Relaxed surfaces of CuSe2Sb (Cmc21)

Miller indices refer to the conventional cell with roughly a = 4.0 Å, b = 15.3 Å, c = 6.4 Å. A slab's termination, or an adsorbate's site, needn't be the most stable one. Unless it was free, the lattice is the bulk crystal's, which may come from another functional.

A (010) slab (4 Cu, 4 Sb and 8 Se atoms), relaxed in r2SCAN:
16
Lattice="4.014 0 0 0 6.3418 0 0 0 27.9688" pbc="T T F"
Se 0 2.862 7.216
Cu 0 5.033 8.088
Se 2.007 6.061 8.629
Sb 2.007 2.268 8.903
Sb 0 4.475 11.256
Se 0 1.923 11.675
Cu 2.007 1.204 12.753
Se 2.007 5.163 12.935
Se 2.007 1.992 15.034
Cu 2.007 4.375 15.215
Se 0 5.094 16.294
Sb 0 1.305 16.713
Sb 2.007 5.439 19.066
Se 2.007 2.89 19.34
Cu 0 1.862 19.881
Se 0 6.033 20.753

A (010) slab (4 Cu, 4 Sb and 8 Se atoms), relaxed in r2SCAN:
16
Lattice="4.014 0 0 0 6.3418 0 0 0 27.5383" pbc="T T F"
Sb 0 4.84 7.147
Se 0 2.357 7.501
Cu 2.007 1.668 8.583
Se 2.007 5.621 8.774
Se 2.007 2.416 10.877
Cu 2.007 4.811 11.048
Se 0 5.529 12.169
Sb 0 1.747 12.564
Sb 2.007 4.918 14.975
Se 2.007 2.358 15.37
Cu 0 1.64 16.491
Se 0 5.587 16.662
Se 0 2.45 18.765
Cu 0 4.839 18.955
Se 2.007 5.528 20.038
Sb 2.007 1.67 20.391

A (150) slab (10 Cu, 10 Sb and 20 Se atoms), relaxed in r2SCAN:
40
Lattice="6.3418 0 0 0 12.7402 0 0 0 26.2087" pbc="T T F"
Se 5.508 12.167 7.283
Sb 4.926 9.701 7.42
Se 2.367 9.691 7.483
Cu 1.348 11.717 7.905
Se 2.516 0.616 9.123
Se 5.669 3.033 9.072
Cu 4.923 0.73 9.193
Sb 1.836 3.163 9.309
Cu 1.636 8.836 9.566
Sb 4.86 6.467 9.679
Se 5.619 9.019 9.981
Se 2.344 6.588 10.056
Se 5.554 12.622 11.384
Se 2.381 10.123 11.518
Sb 1.813 12.719 11.672
Cu 4.74 10.374 11.755
Sb 4.976 3.156 12.024
Cu 1.62 5.691 12.149
Se 2.291 3.346 12.226
Se 5.567 5.825 12.177
Se 2.396 7.008 14.031
Se 5.462 9.487 13.983
Cu 4.791 7.142 14.06
Sb 1.805 9.677 14.185
Sb 4.984 0.115 14.537
Cu 1.569 2.46 14.454
Se 5.552 2.711 14.69
Se 2.383 0.211 14.825
Se 2.448 3.814 16.227
Se 5.515 6.245 16.153
Sb 1.689 6.366 16.529
Cu 4.807 3.997 16.643
Sb 5.007 9.67 16.9
Cu 1.752 12.103 17.015
Se 2.498 9.8 17.137
Se 5.687 12.218 17.086
Cu 4.519 1.116 18.304
Se 5.538 3.142 18.725
Sb 1.755 3.133 18.789
Se 2.337 0.666 18.926

A (110) slab (6 Cu, 6 Sb and 12 Se atoms), relaxed in r2SCAN:
24
Lattice="6.3418 0 0 0 8.1016 0 0 0 24.7535" pbc="T T F"
Se 5.647 3.012 7.444
Sb 1.791 3.226 7.528
Se 5.439 7.139 7.998
Cu 1.285 7.134 8.762
Se 2.519 1.066 8.858
Cu 4.946 1.217 8.886
Sb 5.035 5.142 9.52
Se 2.287 5.192 9.631
Se 5.573 1.834 11.153
Sb 1.814 2.092 11.315
Cu 1.608 5.836 11.947
Se 5.595 6.209 12.105
Se 2.424 8.005 12.649
Cu 4.779 0.277 12.807
Sb 4.985 4.021 13.438
Se 2.403 4.279 13.6
Se 5.458 0.92 15.122
Sb 1.864 0.971 15.234
Cu 1.775 4.896 15.868
Se 5.69 5.047 15.896
Cu 4.456 7.081 15.992
Se 2.268 7.075 16.755
Sb 4.962 2.887 17.226
Se 2.476 3.101 17.309

A (100) slab (12 Cu, 12 Sb and 24 Se atoms), relaxed in r2SCAN with the first 16 atoms held:
48
Lattice="6.3418 0 0 0 15.6982 0 0 0 24.3151" pbc="T T F"
Se 2.413 1.005 11.154
Cu 4.791 1.293 11.154
Sb 4.936 5.144 11.154
Se 2.355 5.441 11.154
Se 5.526 10.257 11.154
Sb 1.765 10.554 11.154
Cu 1.62 14.405 11.154
Se 5.584 14.693 11.154
Se 5.526 2.408 13.161
Sb 1.765 2.705 13.161
Cu 1.62 6.556 13.161
Se 5.584 6.844 13.161
Se 2.413 8.854 13.161
Cu 4.791 9.142 13.161
Sb 4.936 12.994 13.161
Se 2.355 13.29 13.161
Se 2.103 0.932 7.102
Se 5.274 14.766 7.102
Se 2.543 5.211 7.239
Se 5.714 10.487 7.239
Sb 5.021 4.951 7.368
Sb 1.85 10.748 7.368
Cu 4.266 1.055 7.983
Cu 1.095 14.643 7.983
Sb 1.946 2.643 8.946
Sb 5.117 13.055 8.946
Se 5.437 2.702 9.132
Cu 1.701 6.488 9.076
Se 5.655 6.817 9.135
Se 2.484 8.881 9.135
Cu 4.872 9.21 9.076
Se 2.266 12.996 9.132
Se 2.484 1.032 15.18
Cu 4.872 1.361 15.239
Se 2.266 5.147 15.184
Se 5.437 10.551 15.184
Cu 1.701 14.337 15.239
Se 5.655 14.666 15.18
Sb 5.117 5.206 15.369
Sb 1.946 10.492 15.369
Cu 1.095 6.794 16.333
Cu 4.266 8.905 16.333
Sb 1.85 2.898 16.947
Sb 5.021 12.8 16.947
Se 5.714 2.638 17.076
Se 2.543 13.06 17.076
Se 5.274 6.917 17.213
Se 2.103 8.781 17.213
